Relaxed structures: monolayer Sb2Te3 on HfTe2

The learned potential PET-MAD placed the sheet on the contact. DFT then relaxed the sheet and the contact's outer planes.

The sheet on a slab of the contact (Hf32Sb28Te106), relaxed in r2SCAN+rVV10:
166
Lattice="-12.7899 -7.3843 0 4.2633 -14.7685 0 0 0 35.4437" pbc="T T F"
Te -3.286 -18.768 7.129
Te -7.283 -17.845 7.129
Te -0.355 -15.999 7.129
Te -4.352 -15.076 7.129
Te -8.349 -14.153 7.129
Te 2.576 -13.23 7.129
Te -1.421 -12.307 7.129
Te -5.418 -11.384 7.129
Te -9.415 -10.461 7.129
Te 1.51 -9.538 7.129
Te -2.487 -8.615 7.129
Te -6.484 -7.692 7.129
Te -10.481 -6.769 7.129
Te 0.444 -5.846 7.129
Te -3.553 -4.923 7.129
Te -0.622 -2.154 7.129
Hf -7.905 -19.999 8.875
Hf -4.974 -17.23 8.875
Hf -8.971 -16.307 8.875
Hf 1.954 -15.384 8.875
Hf -2.043 -14.461 8.875
Hf -6.04 -13.538 8.875
Hf -10.037 -12.615 8.875
Hf 0.888 -11.692 8.875
Hf -3.109 -10.769 8.875
Hf -7.106 -9.846 8.875
Hf -11.102 -8.923 8.875
Hf -0.178 -8 8.875
Hf -4.175 -7.077 8.875
Hf -8.171 -6.154 8.875
Hf -1.244 -4.307 8.875
Hf -5.24 -3.384 8.875
Te -5.596 -19.384 10.615
Te -2.665 -16.615 10.615
Te -6.661 -15.692 10.615
Te 0.266 -13.845 10.615
Te -3.73 -12.922 10.615
Te -7.727 -11.999 10.615
Te 3.197 -11.076 10.615
Te -0.799 -10.153 10.615
Te -4.796 -9.23 10.615
Te -8.793 -8.307 10.615
Te 2.132 -7.384 10.615
Te -1.865 -6.461 10.615
Te -5.862 -5.538 10.615
Te 1.066 -3.692 10.615
Te -2.931 -2.769 10.615
Te 0 0 10.615
Te -3.314 -18.802 13.849
Te -10.551 -6.816 13.842
Te -7.329 -17.863 13.864
Te -0.399 -16.034 13.899
Te -4.375 -15.093 13.894
Te -8.388 -14.176 13.899
Te 2.503 -13.268 13.891
Te -1.46 -12.35 13.923
Te -5.449 -11.434 13.9
Te -9.479 -10.514 13.877
Te 1.462 -9.575 13.911
Te -2.516 -8.681 13.908
Te -6.52 -7.759 13.855
Te 0.393 -5.896 13.909
Te -3.587 -4.981 13.884
Te -0.698 -2.203 13.888
Hf -7.992 -20.049 15.585
Hf -5.039 -17.29 15.589
Hf -9.041 -16.352 15.624
Hf 1.864 -15.447 15.643
Hf -6.114 -13.599 15.644
Hf -10.128 -12.672 15.64
Hf -7.205 -9.92 15.608
Hf -11.211 -8.983 15.598
Hf -4.257 -7.162 15.614
Hf -8.26 -6.227 15.554
Hf -1.332 -4.38 15.641
Hf -5.313 -3.463 15.611
Hf -2.113 -14.528 15.662
Hf 0.811 -11.749 15.66
Hf -3.189 -10.842 15.665
Hf -0.254 -8.065 15.66
Te -5.706 -19.479 17.29
Te 4.141 -14.831 17.345
Te -8.944 -8.386 17.31
Te -6.007 -5.658 17.314
Te -2.774 -16.736 17.359
Te -6.753 -15.791 17.359
Te 0.154 -13.932 17.407
Te -3.852 -13.025 17.408
Te -7.86 -12.081 17.377
Te 3.106 -11.149 17.357
Te -0.92 -10.243 17.409
Te -4.952 -9.332 17.363
Te 2.027 -7.466 17.392
Te -2.005 -6.565 17.382
Te 0.93 -3.764 17.376
Te -3.062 -2.87 17.38
Te -8.174 -15.914 20.947
Te -3.915 -15.895 20.94
Te 0.384 -15.919 20.935
Te -10.247 -12.217 20.938
Te -5.988 -12.2 20.926
Te -1.732 -12.219 20.913
Te -3.824 -8.481 20.947
Te 0.396 -8.514 20.933
Te -1.718 -4.808 20.947
Te -6.015 -19.616 20.997
Te 2.516 -12.261 20.954
Te -12.366 -8.561 20.965
Te -8.08 -8.516 20.98
Te -5.996 -4.794 20.981
Sb -10.263 -14.685 22.633
Sb -6.006 -14.676 22.641
Sb -1.747 -14.67 22.628
Sb -8.104 -10.984 22.644
Sb -3.857 -10.981 22.628
Sb 0.383 -10.999 22.638
Sb -1.723 -7.283 22.642
Sb 0.416 -3.6 22.646
Sb -8.15 -18.384 22.679
Sb -3.877 -18.356 22.684
Sb 2.521 -14.686 22.658
Sb -10.252 -7.298 22.692
Sb -5.978 -7.276 22.679
Sb -3.863 -3.578 22.654
Te -8.133 -20.845 24.629
Te -6.021 -17.127 24.629
Te -1.735 -17.125 24.636
Te 0.391 -13.456 24.61
Te -3.876 -13.438 24.61
Te 2.51 -9.756 24.643
Te -5.979 -9.748 24.632
Te -1.727 -9.75 24.632
Te -8.118 -6.053 24.636
Te -8.141 -13.442 24.66
Te -10.243 -9.765 24.666
Te 0.406 -6.06 24.696
Te -3.843 -6.047 24.668
Te -1.718 -2.379 24.67
Sb -6 -19.598 26.645
Sb -8.149 -15.897 26.627
Sb -3.871 -15.899 26.631
Sb 0.407 -15.916 26.639
Sb -10.259 -12.222 26.634
Sb -6.003 -12.213 26.628
Sb -1.741 -12.208 26.633
Sb 2.516 -12.216 26.638
Sb -12.385 -8.544 26.643
Sb -8.117 -8.529 26.644
Sb -3.85 -8.508 26.637
Sb 0.393 -8.509 26.631
Sb -5.975 -4.822 26.639
Sb -1.711 -4.83 26.639
Te -8.141 -18.378 28.323
Te -3.876 -18.356 28.322
Te -10.263 -14.684 28.341
Te -6.008 -14.672 28.321
Te -1.749 -14.677 28.318
Te 2.528 -14.681 28.33
Te -8.106 -10.972 28.336
Te -3.855 -10.988 28.323
Te 0.392 -11.007 28.327
Te -10.243 -7.283 28.331
Te -5.978 -7.28 28.331
Te -1.727 -7.297 28.345
Te -3.871 -3.587 28.34
Te 0.41 -3.591 28.351
